Relaxed structures: Fm-3m Al(111) on Cm B4C(010)

11 cells of Al(111) on 2 of B4C(010), with [21-3] along [101]; the film is strained by +4.9% and −2.2% in the plane and −0.7% along its normal. The learned potential PET-MAD placed the film on the substrate, for up to three pairs of terminations. DFT then relaxed up to 6 Å on each side of the interface, with the rest of the substrate held and the rest of the film rigid, and the same atoms of each slab alone.

The interface (Al66B144C36), relaxed in r2SCAN+rVV10:
246
Lattice="0.8306 7.6664 0 -10.0826 0 0 0 0 43.2" pbc="T T F"
B -7.078 4.873 6.736
B -2.037 4.873 6.736
B -5.673 5.702 6.729
B -0.632 5.702 6.729
B -5.674 4.168 7.263
B -0.633 4.168 7.263
B -7.071 6.408 7.272
B -2.03 6.408 7.272
B -6.783 1.477 7.79
B -1.742 1.477 7.79
B -7.187 3.764 8.039
B -2.145 3.764 8.039
B -4.579 5.272 8.049
B 0.462 5.272 8.049
B -5.524 6.823 8.024
B -0.483 6.823 8.024
C -7.809 2.388 8.142
C -2.768 2.388 8.142
C -8.024 5.303 8.069
C -2.983 5.303 8.069
C -5.774 0.559 8.151
C -0.733 0.559 8.151
B -5.618 4.009 8.985
B -0.577 4.009 8.985
B -7.111 6.585 8.982
B -2.07 6.585 8.982
B -5 1.019 9.399
B 0.041 1.019 9.399
B -8.55 1.908 9.406
B -3.508 1.908 9.406
B -7.123 4.847 9.488
B -2.081 4.847 9.488
B -5.606 5.761 9.472
B -0.565 5.761 9.472
B -8.56 0.198 9.949
B -3.519 0.198 9.949
B -5.004 2.723 9.956
B 0.037 2.723 9.956
B -5.045 0.007 10.845
B -0.004 0.007 10.845
B -7.541 1.413 10.848
B -2.5 1.413 10.848
B -8.512 2.926 10.842
B -3.47 2.926 10.842
C -7.828 4.381 10.848
C -2.786 4.381 10.848
C -4.94 6.261 10.841
C 0.101 6.261 10.841
C -5.901 1.499 10.854
C -0.86 1.499 10.854
B -8.908 5.317 10.892
B -3.866 5.317 10.892
B -5.011 2.734 11.746
B 0.03 2.734 11.746
B -8.553 0.189 11.754
B -3.511 0.189 11.754
B -7.108 4.849 12.205
B -2.067 4.849 12.205
B -5.611 5.756 12.219
B -0.57 5.756 12.219
B -5.003 1.016 12.282
B 0.039 1.016 12.282
B -8.547 1.923 12.268
B -3.506 1.923 12.268
B -5.617 4.022 12.733
B -0.575 4.022 12.733
B -7.117 6.567 12.741
B -2.075 6.567 12.741
C -5.735 0.557 13.641
C -0.693 0.557 13.641
B -6.824 1.486 13.641
B -1.782 1.486 13.641
C -7.887 2.435 13.641
C -2.846 2.435 13.641
B -7.147 3.832 13.641
B -2.106 3.832 13.641
C -8.003 5.339 13.641
B -4.614 5.252 13.641
C -2.962 5.339 13.641
B 0.427 5.252 13.641
B -5.578 6.772 13.641
B -0.537 6.772 13.641
B -5.617 4.022 14.55
B -0.575 4.022 14.55
B -7.117 6.567 14.541
B -2.075 6.567 14.541
B -5.003 1.016 15.001
B 0.039 1.016 15.001
B -8.547 1.923 15.014
B -3.506 1.923 15.014
B -7.108 4.849 15.078
B -2.067 4.849 15.078
B -5.611 5.756 15.064
B -0.57 5.756 15.064
B -8.553 0.189 15.528
B -3.511 0.189 15.528
B -5.011 2.734 15.537
B 0.03 2.734 15.537
B -7.55 1.418 16.437
B -2.509 1.418 16.437
C -5.897 1.506 16.437
C -0.856 1.506 16.437
B -8.514 2.938 16.437
B -3.473 2.938 16.437
C -7.84 4.39 16.437
C -2.799 4.39 16.437
B -8.929 5.319 16.437
B -3.888 5.319 16.437
C -4.951 6.268 16.437
C 0.09 6.268 16.437
B -4.211 7.665 16.437
B 0.83 7.665 16.437
B -8.553 0.189 17.346
B -3.511 0.189 17.346
B -5.011 2.734 17.337
B 0.03 2.734 17.337
B -7.108 4.849 17.796
B -2.067 4.849 17.796
B -5.611 5.756 17.81
B -0.57 5.756 17.81
B -5.003 1.016 17.873
B 0.039 1.016 17.873
B -8.547 1.923 17.86
B -3.506 1.923 17.86
B -5.617 4.022 18.324
B -0.575 4.022 18.324
B -7.117 6.567 18.333
B -2.075 6.567 18.333
C -5.721 0.55 19.244
C -0.686 0.556 19.247
B -6.815 1.476 19.235
B -1.782 1.478 19.237
C -7.888 2.417 19.243
C -2.85 2.423 19.247
B -7.149 3.822 19.221
B -2.108 3.826 19.228
C -8.003 5.341 19.216
B -4.609 5.25 19.224
C -2.961 5.34 19.225
B 0.431 5.255 19.226
B -5.576 6.771 19.237
B -0.536 6.773 19.24
B -5.617 4.021 20.11
B -0.573 4.027 20.111
B -7.112 6.571 20.149
B -2.067 6.568 20.155
B -5.009 0.986 20.624
B 0.017 0.999 20.631
B -8.558 1.916 20.624
B -3.514 1.919 20.634
B -7.122 4.858 20.622
B -2.07 4.854 20.642
B -5.588 5.742 20.645
B -0.547 5.746 20.654
B -5.021 2.738 21.107
B 0.028 2.752 21.101
B -8.577 0.175 21.194
B -3.523 0.176 21.198
C -5.929 1.503 22.017
C -0.888 1.527 22.043
B -8.498 2.98 22.017
B -3.465 2.983 22.048
C -7.791 4.408 21.988
C -2.712 4.404 22.03
B -7.575 1.438 22.061
B -2.54 1.451 22.083
C -4.952 6.176 22.057
C 0.068 6.189 22.08
B -4.273 7.634 22.123
B 0.763 7.64 22.13
B -8.851 5.356 22.177
B -3.784 5.351 22.184
B -5.081 2.778 22.878
B 0.019 2.799 22.865
Al -6.136 4.735 23.047
B -8.616 0.281 23.053
B -3.576 0.284 23.068
Al -1.086 4.806 23.214
B -5.11 1.136 23.484
B -0.06 1.13 23.497
B -8.552 2.01 23.479
B -3.555 2.005 23.498
Al -7.36 6.627 24.809
Al -2.525 6.562 24.919
Al -7.041 2.656 25.068
Al 0.29 3.247 25.108
Al -1.407 1.053 25.217
Al -2.983 3.379 25.165
Al -5.844 0.213 25.289
Al -5.106 5.027 25.383
Al 0.141 5.902 25.378
Al -5.143 3.084 27.272
Al -7.229 1.087 27.388
Al -9.851 1.754 27.419
Al -7.839 3.892 27.374
Al -3.101 5.2 27.445
Al -8.412 6.716 27.428
Al -1.078 7.228 27.413
Al -4.488 0.323 27.493
Al -2.45 2.366 27.513
Al -0.468 4.48 27.538
Al -5.815 6.012 27.602
Al -0.333 0.147 29.785
Al -3.007 0.844 29.785
Al -5.682 1.54 29.785
Al -8.356 2.237 29.785
Al -0.948 2.934 29.785
Al -3.622 3.631 29.785
Al -6.296 4.328 29.785
Al -8.971 5.025 29.785
Al -1.562 5.722 29.785
Al -4.237 6.419 29.785
Al -6.911 7.116 29.785
Al -8.838 0.611 32.065
Al -1.429 1.308 32.065
Al -4.104 2.005 32.065
Al -6.778 2.702 32.065
Al -9.452 3.399 32.065
Al -2.044 4.096 32.065
Al -4.718 4.793 32.065
Al -7.392 5.49 32.065
Al 0.016 6.187 32.065
Al -2.659 6.884 32.065
Al -5.333 7.581 32.065
Al -4.595 0.422 34.337
Al -7.269 1.119 34.337
Al 0.139 1.816 34.337
Al -2.535 2.513 34.337
Al -5.21 3.21 34.337
Al -7.884 3.907 34.337
Al -0.475 4.604 34.337
Al -3.15 5.301 34.337
Al -5.824 5.998 34.337
Al -8.498 6.695 34.337
Al -1.09 7.392 34.337
Al -0.339 0.212 36.638
Al -3.013 0.909 36.638
Al -5.688 1.606 36.638
Al -8.362 2.303 36.638
Al -0.953 3 36.638
Al -3.628 3.697 36.638
Al -6.302 4.394 36.638
Al -8.976 5.091 36.638
Al -1.568 5.788 36.638
Al -4.242 6.485 36.638
Al -6.917 7.182 36.638

The strained slab of Fm-3m Al(111) alone (Al66), relaxed in r2SCAN+rVV10:
66
Lattice="0.8306 7.6664 0 -10.0826 0 0 0 0 25.6" pbc="T T F"
Al -8.735 0.652 7.046
Al -1.326 1.349 7.046
Al -4.001 2.046 7.046
Al -6.675 2.743 7.046
Al -9.349 3.44 7.046
Al -1.941 4.136 7.046
Al -4.615 4.833 7.046
Al -7.29 5.53 7.046
Al 0.119 6.227 7.046
Al -2.555 6.924 7.046
Al -5.23 7.621 7.046
Al -4.452 0.479 9.361
Al -7.127 1.176 9.361
Al -9.801 1.873 9.361
Al -2.393 2.57 9.361
Al -5.067 3.267 9.361
Al -7.741 3.964 9.361
Al -0.333 4.661 9.361
Al -3.007 5.357 9.361
Al -5.681 6.054 9.361
Al -8.356 6.751 9.361
Al -0.947 7.448 9.361
Al -0.222 0.283 11.66
Al -2.897 0.98 11.66
Al -5.571 1.677 11.66
Al -8.245 2.374 11.66
Al -0.837 3.071 11.66
Al -3.511 3.768 11.66
Al -6.186 4.465 11.66
Al -8.86 5.162 11.66
Al -1.452 5.859 11.66
Al -4.126 6.556 11.66
Al -6.8 7.252 11.66
Al -6.053 0.051 13.94
Al -8.727 0.748 13.94
Al -1.319 1.444 13.94
Al -3.993 2.142 13.94
Al -6.667 2.838 13.94
Al -9.341 3.535 13.94
Al -1.933 4.232 13.94
Al -4.607 4.929 13.94
Al -7.282 5.626 13.94
Al 0.127 6.323 13.94
Al -2.548 7.02 13.94
Al -4.484 0.558 16.211
Al -7.159 1.256 16.211
Al -9.833 1.952 16.211
Al -2.425 2.649 16.211
Al -5.099 3.346 16.211
Al -7.773 4.043 16.211
Al -0.365 4.74 16.211
Al -3.039 5.437 16.211
Al -5.713 6.134 16.211
Al -8.388 6.831 16.211
Al -0.979 7.528 16.211
Al -0.228 0.349 18.513
Al -2.902 1.046 18.513
Al -5.577 1.742 18.513
Al -8.251 2.439 18.513
Al -0.843 3.136 18.513
Al -3.517 3.833 18.513
Al -6.191 4.53 18.513
Al -8.866 5.227 18.513
Al -1.457 5.924 18.513
Al -4.132 6.621 18.513
Al -6.806 7.318 18.513

The interface (Al66B144C36), relaxed in r2SCAN+rVV10:
246
Lattice="0.8306 7.6664 0 -10.0826 0 0 0 0 43.2" pbc="T T F"
B -8.148 0.155 6.703
B -3.107 0.155 6.703
B -8.437 1.666 6.951
B -3.396 1.666 6.951
B -9.61 0.518 7.332
B -4.569 0.518 7.332
B -7.136 6.344 7.445
B -2.095 6.344 7.445
B -7.037 1.214 7.796
B -1.996 1.214 7.796
C -7.85 2.494 8.097
C -2.809 2.494 8.097
C -5.767 0.466 8.188
C -0.726 0.466 8.188
C -8.033 5.29 8.249
C -2.992 5.29 8.249
B -5.606 6.657 8.241
B -0.565 6.657 8.241
B -7.181 3.897 8.252
B -2.14 3.897 8.252
B -4.647 5.214 8.361
B 0.395 5.214 8.361
B -5.651 4.025 9.125
B -0.61 4.025 9.125
B -7.118 6.535 9.197
B -2.076 6.535 9.197
B -5.028 1.012 9.546
B 0.013 1.012 9.546
B -8.519 1.953 9.536
B -3.478 1.953 9.536
B -7.12 4.85 9.704
B -2.079 4.85 9.704
B -5.651 5.741 9.713
B -0.61 5.741 9.713
B -8.549 0.205 10.083
B -3.508 0.205 10.083
B -5.026 2.73 10.067
B 0.015 2.73 10.067
B -5.047 0.014 10.992
B -0.006 0.014 10.992
B -7.539 1.423 10.972
B -2.498 1.423 10.972
C -5.902 1.492 10.973
C -0.86 1.492 10.973
B -8.513 2.927 10.989
B -3.472 2.927 10.989
C -7.85 4.367 11.031
C -2.809 4.367 11.031
B -8.925 5.31 11.033
B -3.884 5.31 11.033
C -4.933 6.282 11.021
C 0.108 6.282 11.021
B -8.553 0.189 11.9
B -3.511 0.189 11.9
B -5.011 2.734 11.891
B 0.03 2.734 11.891
B -5.003 1.016 12.427
B 0.039 1.016 12.427
B -8.547 1.923 12.414
B -3.506 1.923 12.414
B -7.108 4.849 12.35
B -2.067 4.849 12.35
B -5.611 5.756 12.364
B -0.57 5.756 12.364
B -5.617 4.022 12.878
B -0.575 4.022 12.878
B -7.117 6.567 12.887
B -2.075 6.567 12.887
C -5.735 0.557 13.787
C -0.693 0.557 13.787
B -6.824 1.486 13.787
B -1.782 1.486 13.787
C -7.887 2.435 13.787
C -2.846 2.435 13.787
B -7.147 3.832 13.787
B -2.106 3.832 13.787
C -8.003 5.339 13.787
B -4.614 5.252 13.787
C -2.962 5.339 13.787
B 0.427 5.252 13.787
B -5.578 6.772 13.787
B -0.537 6.772 13.787
B -5.617 4.022 14.695
B -0.575 4.022 14.695
B -7.117 6.567 14.687
B -2.075 6.567 14.687
B -5.003 1.016 15.146
B 0.039 1.016 15.146
B -8.547 1.923 15.16
B -3.506 1.923 15.16
B -7.108 4.849 15.223
B -2.067 4.849 15.223
B -5.611 5.756 15.209
B -0.57 5.756 15.209
B -8.553 0.189 15.674
B -3.511 0.189 15.674
B -5.011 2.734 15.682
B 0.03 2.734 15.682
B -7.55 1.418 16.582
B -2.509 1.418 16.582
C -5.897 1.506 16.582
C -0.856 1.506 16.582
B -8.514 2.938 16.582
B -3.473 2.938 16.582
C -7.84 4.39 16.582
C -2.799 4.39 16.582
B -8.929 5.319 16.582
B -3.888 5.319 16.582
C -4.951 6.268 16.582
C 0.09 6.268 16.582
B -4.211 7.665 16.582
B 0.83 7.665 16.582
B -8.553 0.189 17.491
B -3.511 0.189 17.491
B -5.011 2.734 17.483
B 0.03 2.734 17.483
B -7.108 4.849 17.942
B -2.067 4.849 17.942
B -5.003 1.016 18.019
B 0.039 1.016 18.019
B -8.547 1.923 18.005
B -3.506 1.923 18.005
B -5.611 5.756 17.956
B -0.57 5.756 17.956
B -5.617 4.022 18.47
B -0.575 4.022 18.47
B -7.117 6.567 18.478
B -2.075 6.567 18.478
C -0.7 0.551 19.346
C -7.863 2.449 19.341
C -5.725 0.548 19.373
B -6.806 1.489 19.379
B -1.793 1.479 19.381
C -2.841 2.441 19.383
B -7.137 3.838 19.376
B -2.112 3.841 19.397
B 0.424 5.249 19.388
C -8.006 5.333 19.385
B -4.613 5.256 19.383
C -2.967 5.341 19.389
B -5.582 6.768 19.374
B -0.537 6.766 19.382
B -5.596 4.02 20.294
B -0.596 4.042 20.319
B -7.125 6.559 20.281
B -2.079 6.556 20.287
B 0.077 1.045 20.643
B -4.969 0.994 20.718
B -8.543 1.937 20.677
B -3.473 1.895 20.764
B -7.114 4.836 20.824
B -5.623 5.754 20.794
B -0.567 5.765 20.82
B -2.144 4.859 20.859
B -8.561 0.22 21.215
B 0.037 2.732 21.245
B -3.498 0.173 21.26
B -4.968 2.704 21.262
B -7.474 1.471 21.973
C -0.831 1.481 22.045
B -0.017 0.101 22.082
B -2.422 1.388 22.142
C -5.883 1.484 22.089
B -4.227 7.651 22.114
B -8.49 2.871 22.18
B -3.42 2.862 22.229
C -7.86 4.354 22.185
C -2.953 4.407 22.207
C -5.039 6.331 22.153
C 0.143 6.347 22.201
B -8.925 5.323 22.253
B -4.324 5.064 22.543
B -0.035 2.667 23.001
B -5.032 2.652 23.054
B -2.093 4.961 23.441
B -5.747 5.816 23.445
Al -2.367 7.216 23.35
B -7.164 4.793 23.626
B -0.567 5.832 23.571
B -5.509 4.167 23.662
Al -8.574 1.191 23.801
B -0.681 4.063 23.879
Al -5.62 0.656 24.15
Al -3.253 1.909 24.24
Al -8.992 4.717 25.047
Al -6.685 3.063 25.067
Al -7.138 6.613 25.052
Al 0.078 7.282 25.209
Al -0.294 2.379 25.256
Al -4.438 5.633 25.265
Al -2.316 4.07 25.423
Al -2.936 1.855 27.171
Al -8.345 3.119 27.314
Al -4.147 7.447 27.344
Al -7.662 0.409 27.425
Al -5.592 2.484 27.429
Al -6.254 5.266 27.377
Al -8.909 5.985 27.407
Al -1.546 6.691 27.389
Al -0.301 1.054 27.523
Al -0.843 3.914 27.568
Al -3.608 4.593 27.599
Al -1.83 0.6 29.764
Al -4.505 1.297 29.764
Al -7.179 1.994 29.764
Al 0.229 2.691 29.764
Al -2.445 3.388 29.764
Al -5.119 4.085 29.764
Al -7.793 4.782 29.764
Al -0.385 5.479 29.764
Al -3.059 6.176 29.764
Al -5.734 6.873 29.764
Al -8.408 7.57 29.764
Al -3.408 0.135 32.044
Al -6.083 0.833 32.044
Al -8.757 1.529 32.044
Al -1.349 2.226 32.044
Al -4.023 2.923 32.044
Al -6.697 3.62 32.044
Al -9.371 4.317 32.044
Al -1.963 5.014 32.044
Al -4.638 5.711 32.044
Al -7.312 6.408 32.044
Al 0.097 7.105 32.044
Al -7.651 0.325 34.316
Al -0.243 1.022 34.316
Al -2.917 1.718 34.316
Al -5.591 2.415 34.316
Al -8.266 3.112 34.316
Al -0.857 3.809 34.316
Al -3.532 4.506 34.316
Al -6.206 5.203 34.316
Al -8.88 5.9 34.316
Al -1.472 6.597 34.316
Al -4.146 7.294 34.316
Al -1.825 0.534 36.617
Al -4.499 1.231 36.617
Al -7.173 1.928 36.617
Al 0.235 2.625 36.617
Al -2.439 3.322 36.617
Al -5.113 4.019 36.617
Al -7.788 4.716 36.617
Al -0.379 5.413 36.617
Al -3.054 6.11 36.617
Al -5.728 6.807 36.617
Al -8.402 7.504 36.617
